Relaxed structures: F-43m BeTe(100) on Pm-3m BaSnO3(100)

2 cells of BeTe(100) on 2 of BaSnO3(100), with [001] along [011]; the film is strained by +3.3% and +3.3% in the plane and −2.8% along its normal. The learned potential PET-MAD placed the film on the substrate, for up to three pairs of terminations. DFT then relaxed up to 6 Å on each side of the interface, with the rest of the substrate held and the rest of the film rigid, and the same atoms of each slab alone.

The interface (10 Ba, 14 Be, 30 O, 10 Sn and 14 Te atoms), relaxed in r2SCAN+rVV10:
78
Lattice="4.1233 4.1233 0 -4.1233 4.1233 0 0 0 51.2" pbc="T T F"
O 2.059 2.06 6.656
O 2.059 6.183 6.656
Ba -4.122 4.122 6.78
Ba 0.001 4.122 6.78
O 0 2.06 8.716
O -2.061 4.122 8.716
O 2.062 4.122 8.716
Sn -2.063 6.183 8.695
O 0 6.183 8.716
Sn 2.061 6.183 8.695
O -2.063 2.062 10.765
O 2.061 2.062 10.765
Ba -0.003 4.12 10.794
Ba 4.121 4.12 10.794
Sn -2.062 2.062 12.829
O 0 2.062 12.829
Sn 2.062 2.062 12.829
O -2.062 4.123 12.829
O 2.062 4.123 12.829
O 0 6.185 12.829
Ba 0 0 14.89
O -2.062 2.062 14.89
O 2.062 2.062 14.89
Ba 0 4.123 14.89
Sn -2.062 2.062 16.952
O 0 2.062 16.952
Sn 2.062 2.062 16.952
O -2.062 4.123 16.952
O 2.062 4.123 16.952
O 0 6.185 16.952
Ba 0 0 19.014
O -2.062 2.062 19.014
O 2.062 2.062 19.014
Ba 0 4.123 19.014
O 2.011 4.12 21.05
O 0 2.021 21.088
O -2.043 4.122 21.072
Sn -2.064 6.181 21.088
O -0.001 6.222 21.077
Sn 2.058 6.184 21.086
Ba -0.019 4.122 22.939
Ba 4.053 4.119 23.112
O -2.025 2.031 23.185
O -1.996 6.205 23.195
O -2.474 4.104 24.992
O 2.154 4.133 25.204
Sn -1.982 2.171 25.323
O 0.072 2.679 25.287
O 0.062 5.524 25.343
Sn -1.986 6.02 25.335
Be 0.647 4.1 25.656
Te -2.042 2.54 28.107
Te 2.061 2.51 28.095
Be 0.007 2.114 29.346
Be 0.01 6.269 29.344
Te 0.011 0.093 30.767
Te 0.02 4.22 30.754
Be -2.042 4.22 32.128
Be 2.074 4.221 32.133
Te -2.046 2.159 33.501
Te 2.078 2.159 33.501
Be 0.016 2.159 34.872
Be 0.016 6.282 34.872
Te 0.016 0.097 36.243
Te 0.016 4.22 36.243
Be -2.046 4.22 37.615
Be 2.078 4.22 37.615
Te -2.046 2.159 38.986
Te 2.078 2.159 38.986
Be 0.016 2.159 40.358
Be 0.016 6.282 40.358
Te 0.017 0.105 41.722
Te 0.017 4.214 41.722
Be -2.046 4.218 43.125
Be 2.078 4.217 43.126
Be 0.012 2.163 44.503
Te -1.88 6.277 44.559
Te 1.906 6.28 44.558

The strained slab of F-43m BeTe(100) alone (14 Be and 14 Te atoms), relaxed in r2SCAN+rVV10:
28
Lattice="4.1233 4.1233 0 -4.1233 4.1233 0 0 0 30.24" pbc="T T F"
Te -2.035 2.338 6.81
Te -2.032 6.127 6.809
Be 2.113 4.232 6.875
Be 0.028 2.172 8.242
Be 0.029 6.292 8.244
Te 0.02 0.108 9.647
Te 0.035 4.231 9.649
Be -2.035 4.23 11.01
Be 2.088 4.23 11.018
Te -2.036 2.168 12.372
Te 2.087 2.168 12.372
Be 0.026 2.168 13.744
Be 0.026 6.291 13.744
Te 0.026 0.106 15.115
Te 0.026 4.229 15.115
Be -2.036 4.229 16.487
Be 2.087 4.229 16.487
Te -2.036 2.168 17.858
Te 2.087 2.168 17.858
Be 0.026 2.168 19.229
Be 0.026 6.291 19.229
Te 0.027 0.114 20.594
Te 0.027 4.223 20.594
Be -2.037 4.227 21.996
Be 2.088 4.226 21.998
Be 0.022 2.172 23.374
Te -1.87 6.286 23.431
Te 1.916 6.289 23.43

The interface (10 Ba, 14 Be, 30 O, 10 Sn and 14 Te atoms), relaxed in r2SCAN+rVV10:
78
Lattice="4.1233 4.1233 0 -4.1233 4.1233 0 0 0 51.2" pbc="T T F"
O -0.001 2.059 6.616
Sn 2.06 2.06 6.634
O -2.059 4.122 6.616
O 2.064 4.122 6.616
O -0.001 6.182 6.616
Sn 2.06 6.184 6.634
Ba -0.002 4.12 8.607
Ba -0.002 8.243 8.607
O -2.062 6.184 8.661
O 2.062 6.184 8.661
O 0.001 2.061 10.716
O -2.059 4.122 10.717
O 2.064 4.122 10.717
Sn -2.061 6.183 10.722
O 0.001 6.184 10.716
Sn 2.062 6.183 10.722
Ba 0 0 12.777
O -2.062 2.062 12.777
O 2.062 2.062 12.777
Ba 0 4.123 12.777
Sn -2.062 2.062 14.839
O 0 2.062 14.839
Sn 2.062 2.062 14.839
O -2.062 4.123 14.839
O 2.062 4.123 14.839
O 0 6.185 14.839
Ba 0 0 16.9
O -2.062 2.062 16.9
O 2.062 2.062 16.9
Ba 0 4.123 16.9
Sn -2.062 2.062 18.962
O 0 2.062 18.962
Sn 2.062 2.062 18.962
O -2.062 4.123 18.962
O 2.062 4.123 18.962
O 0 6.185 18.962
Ba 0 0 21.006
Ba 0 4.123 21.006
O -2.059 6.186 21.002
O 2.06 6.185 21.048
Sn -2.062 2.062 23.103
O 0.035 2.059 23.107
Sn 2.061 2.062 23.058
O 2.057 4.091 23.083
O -2.059 4.156 23.082
O -0.035 6.189 23.115
O -2.054 2.063 25.064
Ba -0.005 4.121 25.088
Ba 4.119 4.126 25.088
O 2.059 2.062 25.291
Be 2.058 2.063 26.792
Te -2.066 4.105 28.035
Te 2.057 4.144 28.035
Be -0.005 4.125 29.426
Be 4.119 4.125 29.426
Te -0.018 2.063 30.792
Te 0.01 6.186 30.792
Be 2.057 2.063 32.151
Be 2.057 6.186 32.165
Te -2.067 4.125 33.53
Te 2.057 4.125 33.53
Be -0.005 4.125 34.902
Be 4.118 4.125 34.902
Te -0.005 2.063 36.273
Te -0.005 6.186 36.273
Be 2.057 2.063 37.645
Be 2.057 6.186 37.645
Te -2.067 4.125 39.016
Te 2.057 4.125 39.016
Be -0.005 4.125 40.388
Be 4.118 4.125 40.388
Te -0.003 2.057 41.752
Te -0.004 6.194 41.752
Be 2.057 2.06 43.156
Be 2.056 6.184 43.154
Be 4.114 4.13 44.533
Te -1.901 4.12 44.589
Te 1.886 4.122 44.588
